Relaxed structures from a DFT study of F on O's site next to N on O's site in HfO2 (P21/c)

They can include metastable forms and reference structures, such as a clean host or a free molecule. Learned potentials proposed many of the starting structures, and made any amorphous part.

A periodic cell (FHf48NO94, charge +3, net moment 1 μB), relaxed in HSE06:
144
Lattice="-4.2463 10.3485 -5.2284 4.2463 10.3485 5.2284 11.134 -5.1742 -5.2284" pbc="T T T"
Hf 7.741 7.596 -9.003
O 6.307 6.405 -7.957
O 6.636 3.877 -7.739
O 6.708 9.066 -7.733
O 3.448 6.848 -7.068
O 8.51 1.762 -7.015
F 8.505 6.886 -6.842
Hf -0.01 7.981 -6.754
Hf 5.103 7.995 -6.778
Hf 7.219 5.205 -6.375
Hf 7.359 0.235 -6.311
Hf 2.226 5.384 -6.324
Hf 2.184 10.557 -6.327
Hf 7.349 10.573 -6.329
O 9.066 -0.858 -6.034
O 3.964 4.293 -6.008
O -1.226 9.436 -5.972
O 9.038 9.417 -6.002
O 3.9 9.462 -6.032
O 9.004 4.439 -5.912
O 10.896 -3.837 -5.352
O 5.764 1.333 -5.343
O 10.894 1.328 -5.345
O 0.674 6.505 -5.342
O 5.941 6.515 -5.328
O 10.87 6.511 -5.314
O 0.623 11.689 -5.329
O 5.766 11.689 -5.346
O 10.904 11.663 -5.344
O 6.277 3.865 -5.107
O 1.113 9.03 -5.112
O 6.192 9.07 -5.143
O 8.083 11.227 -4.451
O 2.944 11.26 -4.452
O 8.08 0.868 -4.428
O 3.004 6.087 -4.445
O -2.187 11.248 -4.377
Hf 9.796 -0.198 -4.15
Hf 9.784 10.14 -4.152
Hf 4.615 10.183 -4.152
Hf 9.787 15.294 -4.163
Hf 4.658 4.953 -4.117
Hf -0.465 10.147 -4.127
Hf 9.927 4.909 -4.044
Hf 12.046 2.346 -3.699
Hf 6.907 2.35 -3.685
Hf 1.775 7.561 -3.709
Hf 12.073 7.552 -3.7
Hf 6.752 7.727 -3.724
Hf 1.774 12.729 -3.69
Hf 6.877 12.723 -3.718
Hf 12.038 12.709 -3.708
N 8.096 6.075 -3.517
O 8.635 -1.715 -3.412
O 8.647 3.435 -3.417
O 3.476 3.477 -3.404
O 3.499 8.647 -3.401
O 8.576 8.628 -3.396
O 8.594 13.806 -3.414
O 3.448 13.887 -3.384
O -1.689 8.709 -3.331
O -1.661 13.777 -3.335
O 5.318 1.236 -2.728
O 10.465 1.243 -2.724
O 10.544 6.427 -2.711
O 0.184 6.473 -2.72
O 5.375 6.451 -2.684
O 0.181 11.631 -2.7
O 5.31 11.605 -2.731
O 10.464 11.595 -2.735
O 5.349 16.778 -2.735
O 5.809 -1.273 -2.511
O 0.694 3.935 -2.514
O 5.785 3.892 -2.507
O 10.961 3.899 -2.489
O 0.671 9.11 -2.501
O 5.796 9.088 -2.478
O 10.926 9.093 -2.5
O 0.681 14.279 -2.487
O 5.809 14.259 -2.506
O 7.929 6.488 -2.214
O 2.57 17.179 -1.882
O 2.515 1.677 -1.829
O 7.642 1.688 -1.83
O 12.798 1.68 -1.832
O 2.521 6.867 -1.828
O 12.803 6.892 -1.815
O 7.639 12.006 -1.846
O 2.519 12.058 -1.829
Hf -0.886 2.811 -1.544
Hf 4.198 2.772 -1.53
Hf 9.344 2.786 -1.519
Hf -0.899 8.002 -1.513
Hf 4.198 7.968 -1.499
Hf 9.462 8.007 -1.533
Hf 9.302 13.091 -1.54
Hf -0.786 13.201 -1.484
Hf 4.236 13.167 -1.525
Hf 1.327 0.199 -1.075
Hf 1.328 5.395 -1.102
Hf 11.62 5.395 -1.076
Hf 1.34 10.569 -1.089
Hf 6.442 10.557 -1.068
Hf 1.366 15.76 -1.083
Hf 6.382 5.291 -1.048
O 8.12 4.228 -0.763
O 3.029 4.263 -0.766
O 13.312 4.283 -0.797
O 8.119 9.333 -0.785
O 3.036 9.471 -0.793
O 3.047 14.634 -0.766
O 4.865 6.477 -0.099
O 10.036 6.523 -0.131
O 4.888 11.678 -0.114
O 0.239 3.841 0.099
O 5.365 3.861 0.119
O 10.474 3.864 0.108
O 0.247 8.997 0.102
O 5.346 9.01 0.119
O 10.501 9.028 0.096
O 0.256 14.201 0.114
O 5.383 14.196 0.106
O 0.237 19.357 0.127
O 7.291 6.205 0.602
O 2.069 6.03 0.795
O 12.351 6.06 0.789
O 2.073 11.223 0.793
O 7.228 11.241 0.76
O 2.117 16.45 0.782
Hf 3.757 4.952 1.106
Hf 8.92 4.973 1.066
Hf 3.789 10.131 1.099
Hf 8.912 10.115 1.083
Hf 3.819 15.321 1.085
Hf 11.153 7.544 1.526
Hf 6.025 7.554 1.516
Hf 6.011 12.712 1.517
O 2.611 8.63 1.816
O 2.618 13.841 1.821
O 7.706 8.689 1.864
O 4.465 6.43 2.498
O 4.447 11.609 2.494
O 4.927 9.091 2.737
Hf 3.367 7.963 3.696

A periodic cell (FHf48NO94), relaxed in HSE06:
144
Lattice="-4.2463 10.3485 -5.2284 4.2463 10.3485 5.2284 11.134 -5.1742 -5.2284" pbc="T T T"
Hf 7.725 7.56 -8.984
N 6.32 6.424 -7.899
O 6.677 3.833 -7.698
O 6.717 9.124 -7.749
O 8.526 1.704 -7.042
F 8.657 6.837 -7
O 3.4 6.88 -7.041
Hf 5.082 2.778 -6.754
Hf 5.168 7.914 -6.788
Hf -0.001 7.986 -6.755
Hf 7.335 0.212 -6.315
Hf 7.237 5.313 -6.288
Hf 2.216 5.39 -6.317
Hf 2.239 10.547 -6.316
Hf 7.346 10.559 -6.322
O 9.05 4.326 -6.055
O 9.05 -0.874 -6.029
O 3.92 4.283 -6.005
O 9.058 9.424 -6.011
O -1.194 9.475 -6.016
O 3.947 9.471 -6.033
O 10.901 -3.832 -5.369
O 5.781 11.675 -5.353
O 5.765 1.331 -5.336
O 10.896 1.338 -5.346
O 0.644 6.507 -5.345
O 5.731 6.486 -5.277
O 10.91 6.532 -5.347
O 0.655 11.672 -5.34
O 10.9 11.688 -5.335
O 6.23 3.848 -5.105
O 1.123 9.019 -5.114
O 6.268 8.996 -5.128
O 8.099 6.099 -4.488
O 8.08 0.886 -4.431
O 2.939 6.041 -4.417
O -2.162 11.246 -4.411
O 2.972 11.221 -4.433
O 8.097 11.228 -4.44
Hf 9.787 4.973 -4.157
Hf 4.682 10.114 -4.163
Hf 9.79 -0.204 -4.139
Hf 4.647 4.962 -4.114
Hf -0.456 10.142 -4.142
Hf 9.794 10.125 -4.133
Hf 9.828 15.339 -4.086
Hf 6.894 2.368 -3.688
Hf 12.022 2.379 -3.701
Hf 6.894 7.54 -3.691
Hf 12.031 7.542 -3.692
Hf 1.77 7.552 -3.701
Hf 1.794 12.71 -3.714
Hf 6.902 12.718 -3.709
Hf 12.019 12.72 -3.693
O 8.621 -1.704 -3.415
O 3.477 3.459 -3.391
O 8.6 3.491 -3.415
O -1.639 8.639 -3.415
O 3.49 8.634 -3.409
O 8.607 8.647 -3.393
O 3.496 13.811 -3.414
O 8.606 13.822 -3.397
O -1.637 13.805 -3.347
O 5.329 1.253 -2.725
O 10.449 1.272 -2.733
O 0.202 6.437 -2.729
O 5.321 6.424 -2.698
O 10.454 6.427 -2.735
O 0.207 11.623 -2.724
O 5.328 11.599 -2.739
O 10.449 11.577 -2.722
O 5.33 16.781 -2.728
O 5.809 -1.257 -2.501
O 0.678 3.923 -2.503
O 5.796 3.913 -2.489
O 10.931 3.918 -2.502
O 0.677 9.101 -2.501
O 5.804 9.083 -2.501
O 10.935 9.078 -2.501
O 0.717 14.285 -2.489
O 5.809 14.266 -2.501
O 2.517 1.698 -1.815
O 7.649 1.712 -1.822
O 12.778 1.698 -1.823
O 2.517 6.881 -1.813
O 7.654 6.858 -1.825
O 12.772 6.884 -1.822
O 7.637 12.034 -1.83
O 2.518 12.062 -1.816
O 2.527 17.249 -1.815
Hf -0.9 2.81 -1.541
Hf 4.229 2.789 -1.516
Hf 9.365 2.808 -1.53
Hf -0.905 7.987 -1.532
Hf 4.231 7.971 -1.523
Hf 9.36 7.968 -1.524
Hf 4.24 13.149 -1.531
Hf -0.765 13.221 -1.511
Hf 1.333 0.21 -1.079
Hf 1.329 5.396 -1.09
Hf 6.454 5.384 -1.073
Hf 11.602 5.381 -1.08
Hf 1.34 10.562 -1.086
Hf 6.451 10.552 -1.09
Hf 1.362 15.774 -1.076
O 3.032 4.279 -0.776
O 8.168 4.288 -0.788
O 13.309 4.301 -0.797
O 3.046 9.468 -0.795
O 8.167 9.456 -0.789
O 3.061 14.654 -0.802
O 4.881 6.501 -0.101
O 10.02 6.501 -0.113
O 4.886 11.672 -0.12
O 0.22 3.845 0.098
O 5.354 3.839 0.127
O 10.491 3.841 0.111
O 0.224 9.03 0.113
O 5.361 9.013 0.118
O 10.49 9.017 0.114
O 0.266 14.213 0.115
O 5.367 14.184 0.113
O 0.246 19.381 0.138
O 2.069 6.049 0.798
O 7.206 6.057 0.802
O 12.337 6.054 0.799
O 2.078 11.221 0.8
O 7.206 11.231 0.788
O 2.091 16.408 0.8
Hf 3.773 4.953 1.096
Hf 8.925 4.962 1.086
Hf 3.791 10.131 1.091
Hf 8.917 10.13 1.087
Hf 3.804 15.31 1.084
Hf 6.015 7.546 1.531
Hf 11.158 7.545 1.53
Hf 6.017 12.713 1.527
O 2.608 8.637 1.818
O 7.729 8.648 1.825
O 2.61 13.816 1.809
O 4.452 6.428 2.507
O 4.448 11.604 2.492
O 4.921 9.092 2.739
Hf 3.345 7.987 3.715

A periodic cell (FHf48NO94, charge -1, net moment 1 μB), relaxed in HSE06:
144
Lattice="-4.2463 10.3485 -5.2284 4.2463 10.3485 5.2284 11.134 -5.1742 -5.2284" pbc="T T T"
Hf 7.733 7.559 -8.977
N 6.319 6.425 -7.904
O 6.684 3.84 -7.702
O 6.715 9.127 -7.748
O 8.528 1.705 -7.042
O 3.402 6.879 -7.042
F 8.644 6.877 -6.992
Hf 5.091 2.783 -6.757
Hf 5.17 7.916 -6.789
Hf -0.024 7.974 -6.754
Hf 7.335 0.213 -6.316
Hf 7.252 5.327 -6.298
Hf 2.214 5.389 -6.315
Hf 2.24 10.543 -6.32
Hf 7.351 10.555 -6.305
O 9.061 4.338 -6.067
O 9.051 -0.873 -6.027
O 3.923 4.286 -6.006
O -1.194 9.479 -6.019
O 3.947 9.465 -6.043
O 8.986 9.402 -5.947
O 10.905 -3.831 -5.369
O 0.653 11.67 -5.35
O 5.768 1.335 -5.335
O 10.899 1.335 -5.347
O 0.643 6.506 -5.346
O 5.737 6.487 -5.283
O 10.924 6.543 -5.341
O 5.775 11.68 -5.35
O 10.866 11.698 -5.322
O 6.24 3.852 -5.116
O 1.121 9.015 -5.112
O 6.25 8.993 -5.118
O 8.098 6.096 -4.481
O 2.982 11.202 -4.451
O 8.083 0.885 -4.431
O 2.944 6.046 -4.42
O -2.161 11.241 -4.407
O 8.085 11.236 -4.42
Hf 9.799 4.986 -4.165
Hf 4.68 10.112 -4.162
Hf 9.795 -0.204 -4.138
Hf 4.654 4.964 -4.122
Hf -0.45 10.143 -4.136
Hf 9.783 10.124 -4.132
Hf 9.833 15.338 -4.088
Hf 6.901 2.373 -3.693
Hf 12.025 2.376 -3.7
Hf 1.767 7.55 -3.7
Hf 6.897 7.542 -3.688
Hf 12.025 7.54 -3.7
Hf 1.792 12.704 -3.729
Hf 6.897 12.723 -3.702
Hf 12.023 12.712 -3.702
O 8.621 -1.704 -3.417
O 3.478 3.466 -3.393
O 8.611 3.49 -3.427
O -1.633 8.635 -3.418
O 3.49 8.63 -3.407
O 8.597 8.653 -3.368
O -1.625 13.799 -3.368
O 3.542 13.773 -3.444
O 8.609 13.826 -3.395
O 5.334 1.255 -2.729
O 10.446 1.276 -2.739
O 0.2 6.435 -2.733
O 5.324 6.423 -2.703
O 10.449 6.43 -2.73
O 0.219 11.607 -2.731
O 5.341 11.588 -2.736
O 10.45 11.58 -2.714
O 5.329 16.777 -2.728
O 0.88 14.236 -2.577
O 5.805 -1.262 -2.499
O 0.678 3.924 -2.502
O 5.802 3.915 -2.507
O 10.935 3.924 -2.503
O 0.681 9.093 -2.498
O 5.804 9.079 -2.493
O 10.928 9.078 -2.489
O 5.819 14.268 -2.496
O 2.517 1.703 -1.814
O 7.651 1.716 -1.827
O 12.776 1.7 -1.819
O 2.52 6.876 -1.815
O 7.652 6.863 -1.82
O 12.774 6.882 -1.821
O 2.541 12.035 -1.834
O 7.64 12.042 -1.819
O 2.512 17.245 -1.82
Hf -0.898 2.812 -1.543
Hf 4.231 2.799 -1.518
Hf 9.371 2.808 -1.536
Hf -0.9 7.984 -1.535
Hf 4.231 7.973 -1.518
Hf 9.359 7.971 -1.516
Hf 4.231 13.153 -1.536
Hf -0.736 13.308 -1.548
Hf 1.335 0.213 -1.081
Hf 1.339 5.392 -1.085
Hf 6.454 5.38 -1.077
Hf 11.604 5.384 -1.079
Hf 1.333 10.578 -1.09
Hf 6.452 10.556 -1.087
Hf 1.288 15.736 -1.1
O 3.032 4.277 -0.77
O 8.18 4.296 -0.803
O 13.31 4.304 -0.795
O 3.042 9.46 -0.789
O 8.168 9.461 -0.781
O 3.05 14.634 -0.803
O 4.891 6.504 -0.106
O 10.026 6.504 -0.109
O 4.891 11.677 -0.12
O 0.222 3.845 0.102
O 5.365 3.838 0.089
O 10.497 3.843 0.109
O 0.225 9.027 0.112
O 5.363 9.019 0.119
O 10.491 9.021 0.121
O 0.281 14.222 0.149
O 5.368 14.19 0.114
O 0.25 19.382 0.134
O 7.215 6.049 0.796
O 2.076 6.053 0.803
O 12.34 6.056 0.802
O 2.092 11.234 0.793
O 7.208 11.235 0.795
O 2.077 16.409 0.79
Hf 3.793 4.956 1.126
Hf 8.927 4.955 1.084
Hf 3.792 10.132 1.089
Hf 8.918 10.133 1.094
Hf 3.781 15.312 1.068
Hf 6.022 7.539 1.531
Hf 11.156 7.544 1.534
Hf 6.014 12.721 1.526
O 2.601 8.648 1.823
O 7.733 8.65 1.825
O 2.607 13.817 1.815
O 4.451 6.474 2.49
O 4.448 11.612 2.491
O 4.921 9.106 2.737
Hf 3.348 7.987 3.714

A periodic cell (FHf48NO94, charge +3, net moment 1 μB), relaxed in DD-r2SCAN (22% exact exchange):
144
Lattice="-4.2408 10.328 -5.2028 4.2408 10.328 5.2028 11.0645 -5.164 -5.2028" pbc="T T T"
Hf 7.677 7.582 -8.955
O 6.244 6.394 -7.91
O 6.588 3.874 -7.704
O 6.66 9.05 -7.696
O 8.431 1.78 -6.957
O 3.395 6.855 -7.013
F 8.43 6.892 -6.796
Hf 5.016 2.736 -6.732
Hf -0.026 7.962 -6.718
Hf 5.061 7.974 -6.742
Hf 7.304 0.229 -6.278
Hf 7.168 5.198 -6.345
Hf 2.196 5.37 -6.29
Hf 2.155 10.534 -6.295
Hf 7.292 10.549 -6.295
O 9.019 -0.835 -6.021
O 3.944 4.306 -5.995
O -1.225 9.435 -5.954
O 8.988 9.415 -5.987
O 3.878 9.462 -6.018
O 8.955 4.446 -5.896
O 10.821 -3.829 -5.318
O 5.714 1.332 -5.31
O 10.82 1.327 -5.311
O 0.648 6.494 -5.309
O 5.889 6.501 -5.296
O 10.794 6.499 -5.282
O 10.828 11.64 -5.31
O 0.599 11.667 -5.297
O 5.716 11.667 -5.312
O 6.24 3.855 -5.083
O 1.1 9.009 -5.089
O 6.153 9.05 -5.12
O 8.013 0.844 -4.386
O 2.962 6.055 -4.403
O 2.903 11.218 -4.409
O 8.017 11.184 -4.408
O -2.203 11.206 -4.334
Hf 9.738 -0.195 -4.127
Hf 4.627 4.947 -4.095
Hf -0.472 10.129 -4.103
Hf 9.727 10.122 -4.129
Hf 4.583 10.165 -4.128
Hf 9.73 15.267 -4.14
Hf 9.872 4.902 -4.025
Hf 6.862 2.349 -3.666
Hf 11.976 2.344 -3.679
Hf 1.754 7.549 -3.688
Hf 12.002 7.54 -3.68
Hf 6.709 7.712 -3.705
Hf 1.753 12.707 -3.67
Hf 6.833 12.7 -3.697
Hf 11.965 12.687 -3.686
N 8.037 6.047 -3.49
O 8.6 -1.734 -3.412
O 8.609 3.411 -3.417
O 3.465 3.452 -3.402
O 3.487 8.609 -3.4
O 8.538 8.59 -3.397
O 3.433 13.845 -3.378
O 8.558 13.758 -3.413
O -1.676 8.671 -3.328
O -1.651 13.733 -3.331
O 5.279 1.233 -2.708
O 10.4 1.237 -2.703
O 5.335 6.439 -2.666
O 10.479 6.41 -2.692
O 0.168 6.457 -2.698
O 0.166 11.605 -2.681
O 5.27 11.581 -2.71
O 10.398 11.569 -2.714
O 5.308 16.744 -2.715
O 5.781 -1.268 -2.501
O 0.69 3.929 -2.503
O 5.758 3.888 -2.497
O 10.908 3.892 -2.479
O 0.667 9.093 -2.49
O 5.766 9.073 -2.468
O 10.87 9.075 -2.491
O 5.78 14.233 -2.496
O 0.676 14.251 -2.476
O 7.874 6.486 -2.189
O 2.538 17.162 -1.852
O 2.485 1.693 -1.8
O 7.586 1.703 -1.803
O 12.715 1.698 -1.801
O 2.488 6.875 -1.796
O 12.718 6.902 -1.782
O 7.585 12.002 -1.817
O 2.486 12.055 -1.798
Hf -0.883 2.801 -1.532
Hf 4.178 2.764 -1.519
Hf 9.297 2.778 -1.51
Hf -0.899 7.982 -1.502
Hf 4.174 7.95 -1.488
Hf 9.411 7.985 -1.525
Hf 4.212 13.138 -1.514
Hf -0.787 13.17 -1.476
Hf 1.316 0.195 -1.067
Hf 1.317 5.381 -1.094
Hf 11.56 5.38 -1.069
Hf 1.329 10.545 -1.082
Hf 6.405 10.534 -1.06
Hf 1.354 15.724 -1.074
Hf 6.351 5.283 -1.044
O 8.091 4.234 -0.771
O 3.026 4.274 -0.777
O 13.261 4.297 -0.809
O 8.084 9.325 -0.793
O 3.035 9.475 -0.805
O 3.043 14.624 -0.774
O 4.837 6.466 -0.092
O 9.981 6.511 -0.124
O 4.857 11.657 -0.105
O 0.244 3.831 0.096
O 5.344 3.849 0.118
O 10.432 3.854 0.105
O 0.254 8.977 0.1
O 5.326 8.99 0.117
O 10.456 9.008 0.093
O 0.261 14.17 0.113
O 5.365 14.165 0.104
O 0.243 19.315 0.124
O 7.251 6.183 0.614
O 2.046 5.996 0.813
O 12.277 6.026 0.807
O 2.047 11.177 0.812
O 7.182 11.202 0.775
O 2.094 16.395 0.801
Hf 3.744 4.944 1.104
Hf 8.884 4.965 1.063
Hf 3.775 10.115 1.097
Hf 8.874 10.098 1.081
Hf 3.805 15.293 1.084
Hf 5.998 7.543 1.513
Hf 11.102 7.532 1.52
Hf 5.986 12.691 1.513
O 2.62 8.59 1.79
O 7.686 8.657 1.845
O 2.627 13.79 1.796
O 4.444 6.414 2.493
O 4.427 11.583 2.491
O 4.917 9.075 2.723
Hf 3.363 7.943 3.681

A periodic cell (FHf48NO94), relaxed in DD-r2SCAN (22% exact exchange):
144
Lattice="-4.2408 10.328 -5.2028 4.2408 10.328 5.2028 11.0645 -5.164 -5.2028" pbc="T T T"
Hf 7.661 7.548 -8.94
N 6.26 6.411 -7.86
O 6.628 3.829 -7.666
O 6.667 9.108 -7.714
O 8.45 1.723 -6.991
O 3.348 6.889 -6.989
F 8.576 6.85 -6.949
Hf 5.121 7.898 -6.753
Hf 5.04 2.772 -6.721
Hf -0.02 7.968 -6.722
Hf 7.279 0.21 -6.285
Hf 7.186 5.304 -6.263
Hf 2.185 5.377 -6.287
Hf 2.207 10.525 -6.287
Hf 7.289 10.536 -6.291
O 9.002 -0.851 -6.018
O 3.897 4.296 -5.994
O 9.004 4.343 -6.049
O 9.006 9.422 -5.996
O -1.192 9.478 -6.006
O 3.924 9.475 -6.023
O 10.826 -3.823 -5.34
O 5.714 1.332 -5.306
O 10.82 1.339 -5.316
O 0.618 6.498 -5.314
O 10.833 6.522 -5.317
O 0.63 11.653 -5.31
O 5.73 11.656 -5.322
O 10.823 11.666 -5.305
O 5.683 6.478 -5.248
O 6.191 3.839 -5.086
O 1.109 9 -5.095
O 6.227 8.978 -5.106
O 8.035 6.071 -4.451
O 8.014 0.866 -4.392
O 2.897 6.01 -4.378
O -2.175 11.207 -4.374
O 2.929 11.179 -4.393
O 8.03 11.188 -4.402
Hf 9.732 -0.2 -4.119
Hf 4.614 4.956 -4.094
Hf 9.73 4.969 -4.137
Hf -0.464 10.126 -4.122
Hf 4.648 10.099 -4.142
Hf 9.736 10.11 -4.113
Hf 9.769 15.312 -4.069
Hf 6.847 2.368 -3.672
Hf 11.95 2.379 -3.684
Hf 1.749 7.542 -3.684
Hf 6.847 7.53 -3.673
Hf 11.96 7.532 -3.676
Hf 1.773 12.69 -3.697
Hf 6.856 12.698 -3.692
Hf 11.948 12.698 -3.676
O 8.581 -1.718 -3.417
O 3.465 3.432 -3.394
O 8.561 3.467 -3.418
O -1.627 8.602 -3.418
O 3.477 8.597 -3.411
O 8.567 8.613 -3.393
O 3.483 13.764 -3.416
O 8.568 13.777 -3.399
O -1.629 13.763 -3.346
O 5.288 1.249 -2.708
O 10.383 1.268 -2.716
O 0.185 6.423 -2.712
O 5.281 6.41 -2.681
O 10.388 6.413 -2.717
O 0.19 11.598 -2.707
O 5.286 11.575 -2.721
O 10.383 11.554 -2.704
O 5.288 16.747 -2.711
O 5.779 -1.251 -2.495
O 0.674 3.918 -2.497
O 5.766 3.909 -2.482
O 10.876 3.913 -2.496
O 0.673 9.086 -2.495
O 5.773 9.069 -2.494
O 10.88 9.064 -2.494
O 5.778 14.241 -2.495
O 0.711 14.259 -2.484
O 2.484 1.717 -1.789
O 7.591 1.731 -1.796
O 12.697 1.714 -1.798
O 2.484 6.89 -1.787
O 7.596 6.866 -1.798
O 12.689 6.892 -1.796
O 7.579 12.033 -1.803
O 2.484 12.061 -1.789
O 2.493 17.238 -1.788
Hf -0.899 2.802 -1.534
Hf 4.205 2.782 -1.51
Hf 9.315 2.801 -1.523
Hf -0.904 7.969 -1.526
Hf 4.207 7.953 -1.515
Hf 9.311 7.951 -1.517
Hf 4.216 13.12 -1.524
Hf -0.765 13.192 -1.505
Hf 1.321 0.208 -1.076
Hf 1.316 5.384 -1.085
Hf 6.417 5.371 -1.068
Hf 11.539 5.369 -1.076
Hf 1.328 10.539 -1.082
Hf 6.415 10.53 -1.085
Hf 1.35 15.74 -1.072
O 3.028 4.291 -0.791
O 8.14 4.302 -0.803
O 13.255 4.313 -0.814
O 3.043 9.472 -0.811
O 8.138 9.459 -0.803
O 3.058 14.647 -0.818
O 4.849 6.492 -0.096
O 9.963 6.492 -0.108
O 4.855 11.653 -0.115
O 0.224 3.837 0.092
O 5.333 3.831 0.12
O 10.446 3.833 0.104
O 0.229 9.011 0.105
O 5.341 8.994 0.112
O 10.445 8.999 0.108
O 0.271 14.183 0.108
O 5.346 14.155 0.107
O 0.251 19.34 0.13
O 2.046 6.019 0.811
O 7.158 6.025 0.817
O 12.264 6.024 0.811
O 2.054 11.179 0.813
O 7.158 11.189 0.802
O 2.067 16.355 0.813
Hf 3.759 4.948 1.09
Hf 8.885 4.957 1.081
Hf 3.777 10.116 1.085
Hf 8.877 10.115 1.082
Hf 3.789 15.284 1.079
Hf 5.988 7.536 1.523
Hf 11.106 7.535 1.521
Hf 5.99 12.693 1.518
O 2.614 8.6 1.79
O 7.711 8.611 1.797
O 2.617 13.769 1.781
O 4.43 6.415 2.5
O 4.427 11.58 2.484
O 4.911 9.077 2.719
Hf 3.341 7.968 3.696

A periodic cell (FHf48NO94, charge -1, net moment 1 μB), relaxed in DD-r2SCAN (22% exact exchange):
144
Lattice="-4.2408 10.328 -5.2028 4.2408 10.328 5.2028 11.0645 -5.164 -5.2028" pbc="T T T"
Hf 7.67 7.547 -8.931
N 6.259 6.413 -7.863
O 6.635 3.837 -7.669
O 6.665 9.111 -7.711
O 8.451 1.724 -6.988
O 3.35 6.887 -6.988
F 8.567 6.887 -6.944
Hf 5.123 7.9 -6.751
Hf 5.049 2.777 -6.722
Hf -0.044 7.955 -6.719
Hf 7.279 0.211 -6.283
Hf 7.203 5.318 -6.271
Hf 2.182 5.377 -6.282
Hf 2.209 10.52 -6.29
Hf 7.292 10.532 -6.272
O 9.015 4.353 -6.057
O 9.003 -0.85 -6.014
O 3.9 4.299 -5.994
O -1.192 9.482 -6.007
O 3.925 9.47 -6.032
O 8.922 9.388 -5.918
O 10.831 -3.822 -5.338
O 5.718 1.336 -5.302
O 10.824 1.336 -5.315
O 0.617 6.495 -5.313
O 5.689 6.478 -5.253
O 10.849 6.534 -5.308
O 0.628 11.649 -5.32
O 5.724 11.66 -5.317
O 10.789 11.676 -5.292
O 6.201 3.843 -5.095
O 1.107 8.996 -5.092
O 6.207 8.975 -5.094
O 8.016 0.864 -4.39
O 2.903 6.015 -4.379
O 8.036 6.07 -4.444
O -2.174 11.204 -4.37
O 2.938 11.157 -4.41
O 8.018 11.198 -4.378
Hf 9.737 -0.2 -4.115
Hf 4.621 4.958 -4.101
Hf 9.742 4.982 -4.145
Hf -0.458 10.128 -4.115
Hf 4.647 10.097 -4.139
Hf 9.723 10.106 -4.107
Hf 9.774 15.311 -4.068
Hf 6.855 2.374 -3.675
Hf 11.954 2.375 -3.682
Hf 1.746 7.539 -3.681
Hf 6.85 7.532 -3.668
Hf 11.953 7.529 -3.679
Hf 1.774 12.681 -3.714
Hf 6.85 12.703 -3.682
Hf 11.951 12.691 -3.684
O 8.58 -1.718 -3.417
O 3.466 3.439 -3.395
O 8.572 3.467 -3.428
O -1.622 8.599 -3.419
O 3.477 8.594 -3.408
O 8.556 8.62 -3.36
O 3.53 13.725 -3.446
O -1.616 13.763 -3.365
O 8.57 13.781 -3.394
O 5.293 1.252 -2.71
O 10.38 1.273 -2.719
O 0.184 6.422 -2.713
O 5.283 6.409 -2.685
O 10.383 6.417 -2.709
O 0.207 11.584 -2.715
O 5.3 11.564 -2.716
O 10.384 11.558 -2.695
O 5.288 16.743 -2.707
O 0.879 14.212 -2.573
O 5.774 -1.257 -2.49
O 0.673 3.919 -2.494
O 5.773 3.911 -2.5
O 10.881 3.919 -2.495
O 0.676 9.079 -2.49
O 5.773 9.064 -2.483
O 10.873 9.064 -2.479
O 5.788 14.244 -2.488
O 2.484 1.722 -1.788
O 7.593 1.735 -1.798
O 12.696 1.711 -1.793
O 2.487 6.884 -1.788
O 7.594 6.87 -1.79
O 12.692 6.889 -1.792
O 2.511 12.03 -1.808
O 7.582 12.041 -1.789
O 2.478 17.231 -1.791
Hf -0.897 2.804 -1.533
Hf 4.207 2.791 -1.511
Hf 9.321 2.801 -1.526
Hf -0.898 7.967 -1.526
Hf 4.206 7.956 -1.509
Hf 9.309 7.954 -1.504
Hf 4.207 13.125 -1.527
Hf -0.736 13.285 -1.54
Hf 1.324 0.211 -1.076
Hf 1.326 5.379 -1.08
Hf 6.417 5.367 -1.072
Hf 11.542 5.371 -1.072
Hf 6.415 10.534 -1.08
Hf 1.32 10.556 -1.085
Hf 1.272 15.699 -1.096
O 3.029 4.289 -0.784
O 8.151 4.309 -0.815
O 13.256 4.315 -0.808
O 3.037 9.462 -0.802
O 8.139 9.464 -0.791
O 3.044 14.625 -0.815
O 4.86 6.494 -0.1
O 9.969 6.494 -0.101
O 4.86 11.657 -0.113
O 0.227 3.836 0.098
O 5.344 3.828 0.082
O 10.452 3.835 0.105
O 0.23 9.008 0.107
O 5.342 8.999 0.115
O 10.446 9.002 0.118
O 0.285 14.193 0.149
O 5.348 14.161 0.11
O 0.256 19.342 0.128
O 2.056 6.024 0.815
O 7.165 6.016 0.813
O 12.267 6.025 0.816
O 2.069 11.193 0.808
O 7.159 11.192 0.812
O 2.054 16.357 0.805
Hf 3.78 4.951 1.12
Hf 8.886 4.95 1.081
Hf 3.777 10.116 1.085
Hf 8.879 10.118 1.091
Hf 3.765 15.285 1.064
Hf 5.995 7.529 1.524
Hf 11.103 7.534 1.528
Hf 5.986 12.7 1.519
O 2.606 8.612 1.798
O 7.714 8.611 1.799
O 2.614 13.77 1.791
O 4.43 6.459 2.481
O 4.427 11.587 2.485
O 4.911 9.09 2.719
Hf 3.343 7.968 3.696
